Relaxed crystal structures

CoRhO3 (Pna21), relaxed in r2SCAN:
{"group": "Pna2_1", "cell": {"a": 5.186, "b": 4.998, "c": 7.064}, "sites": [["Rh", "4a", 0.0349, 0.0003, 0.106], ["Co", "4a", 0.9712, 0.502, 0.8951], ["O", "4a", 0.2437, 0.3038, 0.9897], ["O", "4a", 0.4042, 0.8722, 0.1552], ["O", "4a", 0.6232, 0.6573, 0.8519]]}

RhIrO3 (P21/c), relaxed in r2SCAN:
{"group": "P2_1/n", "cell": {"a": 5.238, "b": 5.425, "c": 7.286, "beta": 90.05}, "sites": [["Rh", "4e", 0.2493, 0.0266, 0.1073], ["Ir", "4e", 0.25, 0.4681, 0.8934], ["O", "4e", 0.549, 0.2541, -0.0008], ["O", "4e", 0.1038, 0.3844, 0.1491], ["O", "4e", 0.1079, 0.1138, 0.8474]]}

PtRhO2N (P21/c), relaxed in r2SCAN:
{"group": "P2_1/n", "cell": {"a": 5.226, "b": 5.408, "c": 7.348, "beta": 88.99}, "sites": [["Rh", "4e", 0.2384, 0.0237, 0.1018], ["Pt", "4e", 0.2494, 0.4595, 0.8839], ["O", "4e", 0.5512, 0.2537, -0.0026], ["O", "4e", 0.1031, 0.3871, 0.1522], ["N", "4e", 0.1091, 0.107, 0.8525]]}

CoRh3O6 (P21), relaxed in r2SCAN:
{"group": "P2_1", "cell": {"a": 5.091, "b": 5.291, "c": 7.174, "beta": 89.96}, "sites": [["Co", "2a", 0.0012, 0.031, 0.8565], ["Rh", "2a", 0.503, 0.9723, 0.6459], ["Rh", "2a", -0.0002, 0.467, 0.648], ["Rh", "2a", 0.4997, 0.5341, 0.8602], ["O", "2a", 0.2967, 0.2482, 0.7579], ["O", "2a", 0.1923, 0.7627, 0.7528], ["O", "2a", 0.8638, 0.382, 0.9088], ["O", "2a", 0.6439, 0.6127, 0.5984], ["O", "2a", 0.8663, 0.1075, 0.6043], ["O", "2a", 0.659, 0.8939, 0.8988]]}

CoRhO3 (R-3), relaxed in r2SCAN:
{"group": "R-3", "cell": {"a": 4.941, "c": 13.467}, "sites": [["Rh", "6c", 0, 0, 0.3494], ["Co", "6c", 0, 0, 0.153], ["O", "18f", 0.3059, 0.0094, 0.2447]]}
